Relaxed crystal structures

CsCu2Se2 (I4/mmm), relaxed in r2SCAN:
{"group": "I4/mmm", "cell": {"a": 4.011, "c": 14.95}, "sites": [["Cs", "2a", 0, 0, 0], ["Cu", "4d", 0, 0.5, 0.25], ["Se", "4e", 0, 0, 0.345]]}

CsCu3Se3 (Pm-3n), relaxed in r2SCAN:
{"group": "Pm-3n", "cell": {"a": 6.828}, "sites": [["Cs", "2a", 0, 0, 0], ["Cu", "6c", 0.25, 0, 0.5], ["Se", "6d", 0.25, 0.5, 0]]}

CsCu3SeS2 (P42/mmc), relaxed in r2SCAN:
{"group": "P4_2/mmc", "cell": {"a": 6.61, "c": 6.644}, "sites": [["Cs", "2c", 0, 0.5, 0], ["Cu", "2e", 0, 0, 0.25], ["Cu", "4k", 0.2301, 0.5, 0.5], ["Se", "2f", 0.5, 0.5, 0.25], ["S", "4j", 0.2427, 0, 0]]}

Cs2Cu5NiSe6 (P-4m2), relaxed in r2SCAN:
{"group": "P-4m2", "cell": {"a": 6.865, "c": 6.723}, "sites": [["Cs", "2g", 0, 0.5, 0.7462], ["Ni", "1a", 0, 0, 0], ["Cu", "1d", 0, 0, 0.5], ["Cu", "4k", 0.2488, 0.5, 0.2481], ["Se", "1b", 0.5, 0.5, 0], ["Se", "1c", 0.5, 0.5, 0.5], ["Se", "4j", 0.2486, 0, 0.7562]]}

CsLiCu2Se3 (P42/mmc), relaxed in r2SCAN:
{"group": "P4_2/mmc", "cell": {"a": 6.868, "c": 6.969}, "sites": [["Cs", "2c", 0, 0.5, 0], ["Li", "2e", 0, 0, 0.25], ["Cu", "4k", 0.2507, 0.5, 0.5], ["Se", "2f", 0.5, 0.5, 0.25], ["Se", "4j", 0.2606, 0, 0]]}

Cs2NaCu5Se6 (P-4m2), relaxed in r2SCAN:
{"group": "P-4m2", "cell": {"a": 6.964, "c": 6.974}, "sites": [["Cs", "2g", 0, 0.5, 0.7593], ["Na", "1a", 0, 0, 0], ["Cu", "1d", 0, 0, 0.5], ["Cu", "4k", 0.2541, 0.5, 0.2588], ["Se", "1b", 0.5, 0.5, 0], ["Se", "1c", 0.5, 0.5, 0.5], ["Se", "4j", 0.2686, 0, 0.7134]]}

Rb2LiCu5Se6 (P-4m2), relaxed in r2SCAN:
{"group": "P-4m2", "cell": {"a": 6.845, "c": 6.784}, "sites": [["Rb", "2g", 0, 0.5, 0.7475], ["Li", "1a", 0, 0, 0], ["Cu", "1d", 0, 0, 0.5], ["Cu", "4k", 0.2496, 0.5, 0.2535], ["Se", "1b", 0.5, 0.5, 0], ["Se", "1c", 0.5, 0.5, 0.5], ["Se", "4j", 0.2562, 0, 0.7377]]}

Cs2LiCu5Se6 (P42/nnm), relaxed in r2SCAN:
{"group": "P4_2/nnm", "origin": 1, "cell": {"a": 9.717, "c": 6.87}, "sites": [["Cs", "4e", 0.25, 0.25, 0.25], ["Li", "2a", 0, 0, 0], ["Cu", "2b", 0, 0, 0.5], ["Cu", "8k", 0.8754, 0.3754, 0.25], ["Se", "4c", 0, 0.5, 0], ["Se", "8m", 0.1286, 0.1286, 0.734]]}

Cs2LiCu5Se6 (P42/nnm), relaxed in PBEsol:
{"group": "P4_2/nnm", "origin": 1, "cell": {"a": 9.626, "c": 6.782}, "sites": [["Cs", "4e", 0.25, 0.25, 0.25], ["Li", "2a", 0, 0, 0], ["Cu", "2b", 0, 0, 0.5], ["Cu", "8k", 0.8756, 0.3756, 0.25], ["Se", "4c", 0, 0.5, 0], ["Se", "8m", 0.129, 0.129, 0.734]]}

Cs2LiCu5Se6 (Pmn21), relaxed in r2SCAN:
{"group": "Pmn2_1", "cell": {"a": 6.835, "b": 9.734, "c": 9.748}, "sites": [["Cs", "2a", 0, 0.5026, 0.25], ["Cs", "2a", 0, -0.0006, 0.7466], ["Li", "2a", 0, 0.8777, 0.3695], ["Cu", "2a", 0, 0.6196, 0.6269], ["Cu", "2a", 0, 0.3766, 0.8783], ["Cu", "2a", 0, 0.1309, 0.1236], ["Cu", "4b", 0.2493, 0.75, -0.0034], ["Se", "2a", 0, 0.8819, 0.1106], ["Se", "2a", 0, 0.1374, 0.3687], ["Se", "2a", 0, 0.3715, 0.6278], ["Se", "2a", 0, 0.6231, 0.8747], ["Se", "4b", 0.2509, 0.7418, 0.5054]]}

Cs2LiCu5Se6 (P-4m2), relaxed in r2SCAN:
{"group": "P-4m2", "cell": {"a": 3.969, "c": 20.491}, "sites": [["Li", "1a", 0, 0, 0], ["Cu", "1b", 0.5, 0.5, 0], ["Se", "2g", 0, 0.5, 0.0708], ["Cs", "2g", 0, 0.5, 0.8179], ["Se", "2g", 0, 0.5, 0.2998], ["Cu", "2e", 0, 0, 0.3699], ["Cu", "2f", 0.5, 0.5, 0.3699], ["Se", "2g", 0, 0.5, 0.5619]]}
